Relaxed structures: Im-3m Mo(100) on Fm-3m Ar(111)

6 cells of Mo(100) on 5 of Ar(111), with [010] along [1-21]; the film is strained by +0.7% and −3.1% in the plane and +0.9% along its normal. The learned potential PET-MAD placed the film on the substrate, for up to three pairs of terminations. DFT then relaxed up to 6 Å on each side of the interface, with the rest of the substrate held and the rest of the film rigid, and the same atoms of each slab alone.

The interface (Ar35Mo48), relaxed in r2SCAN+rVV10:
83
Lattice="0 6.3399 0 -9.1508 -3.1699 0 0 0 46.08" pbc="T T F"
Ar -7.355 -0.013 6.642
Ar -3.694 -0.013 6.642
Ar -5.524 3.157 6.642
Ar -1.864 3.157 6.642
Ar -0.034 6.327 6.642
Ar -7.363 -2.132 9.731
Ar -5.533 1.038 9.731
Ar -1.873 1.038 9.731
Ar -3.703 4.208 9.731
Ar -0.043 4.208 9.731
Ar -5.49 -1.057 12.87
Ar -7.321 2.113 12.87
Ar -3.66 2.113 12.87
Ar 0 2.113 12.87
Ar -1.83 5.283 12.87
Ar -7.321 0 15.859
Ar -3.66 0 15.859
Ar 0 0 15.859
Ar -5.49 3.17 15.859
Ar -1.83 3.17 15.859
Ar -7.321 -2.113 18.848
Ar -5.49 1.057 18.848
Ar -1.83 1.057 18.848
Ar -3.66 4.227 18.848
Ar 0 4.227 18.848
Ar -9.128 -1.304 21.828
Ar -5.441 -1.295 21.837
Ar -7.315 1.878 21.847
Ar -3.657 1.865 21.842
Ar -1.802 5.044 21.857
Ar -7.251 -0.456 24.758
Ar -5.482 2.694 24.799
Ar -1.808 2.685 24.774
Ar -3.595 -0.509 24.865
Ar -9.112 2.686 24.911
Mo -9.115 -1.141 28.346
Mo -6.072 2.027 28.348
Mo -0.209 4.826 28.341
Mo -3.024 5.196 28.342
Mo -6.316 -1.506 28.35
Mo -3.255 1.664 28.352
Mo -4.676 0.249 29.793
Mo -7.703 0.262 29.796
Mo -1.603 0.262 29.79
Mo -7.726 3.419 29.793
Mo -4.654 3.432 29.794
Mo -1.626 3.422 29.792
Mo -6.19 -1.333 31.42
Mo -6.189 1.842 31.419
Mo -3.14 1.836 31.418
Mo -0.088 1.84 31.417
Mo -3.139 5.012 31.416
Mo -0.091 5.006 31.416
Mo -7.716 0.251 32.962
Mo -4.665 0.255 32.963
Mo -1.615 0.251 32.962
Mo -7.715 3.424 32.962
Mo -4.666 3.421 32.962
Mo -1.614 3.425 32.961
Mo -6.19 -1.332 34.579
Mo -6.19 1.838 34.579
Mo -3.14 1.838 34.579
Mo -0.09 1.838 34.579
Mo -3.14 5.008 34.579
Mo -0.09 5.008 34.579
Mo -7.713 0.254 36.13
Mo -4.663 0.254 36.13
Mo -1.613 0.254 36.13
Mo -7.713 3.424 36.13
Mo -4.663 3.424 36.13
Mo -1.613 3.424 36.13
Mo -6.187 -1.333 37.8
Mo -6.187 1.837 37.8
Mo -3.137 1.837 37.8
Mo -0.087 1.837 37.8
Mo -3.137 5.007 37.8
Mo -0.087 5.007 37.8
Mo -7.706 0.255 39.188
Mo -4.656 0.255 39.188
Mo -1.606 0.255 39.188
Mo -7.706 3.425 39.188
Mo -4.656 3.425 39.188
Mo -1.606 3.425 39.188

The strained slab of Im-3m Mo(100) alone (Mo48), relaxed in r2SCAN+rVV10:
48
Lattice="0 6.3399 0 -9.1508 -3.1699 0 0 0 24" pbc="T T F"
Mo -6.32 -1.674 6.591
Mo -9.126 -1.286 6.59
Mo -3.268 1.493 6.59
Mo -6.074 1.884 6.591
Mo -0.22 4.661 6.589
Mo -3.02 5.056 6.588
Mo -7.711 0.111 8.046
Mo -4.683 0.097 8.045
Mo -1.606 0.111 8.044
Mo -7.733 3.268 8.044
Mo -4.66 3.28 8.043
Mo -1.636 3.268 8.044
Mo -6.197 -1.485 9.665
Mo -6.196 1.693 9.665
Mo -3.147 1.688 9.666
Mo -0.096 1.691 9.667
Mo -3.147 4.861 9.666
Mo -0.096 4.857 9.666
Mo -7.722 0.103 11.212
Mo -4.671 0.105 11.211
Mo -1.622 0.103 11.208
Mo -7.722 3.276 11.216
Mo -4.672 3.271 11.215
Mo -1.621 3.277 11.209
Mo -6.197 -1.481 12.827
Mo -6.197 1.689 12.827
Mo -3.147 1.689 12.827
Mo -0.096 1.689 12.827
Mo -3.147 4.859 12.827
Mo -0.096 4.859 12.827
Mo -7.72 0.105 14.378
Mo -4.67 0.105 14.378
Mo -1.62 0.105 14.378
Mo -7.72 3.275 14.378
Mo -4.67 3.275 14.378
Mo -1.62 3.275 14.378
Mo -6.194 -1.481 16.049
Mo -6.194 1.689 16.049
Mo -3.144 1.689 16.049
Mo -0.094 1.689 16.049
Mo -3.144 4.859 16.049
Mo -0.094 4.859 16.049
Mo -7.713 0.106 17.436
Mo -4.663 0.106 17.436
Mo -1.613 0.107 17.436
Mo -7.713 3.276 17.436
Mo -4.663 3.276 17.436
Mo -1.613 3.276 17.436
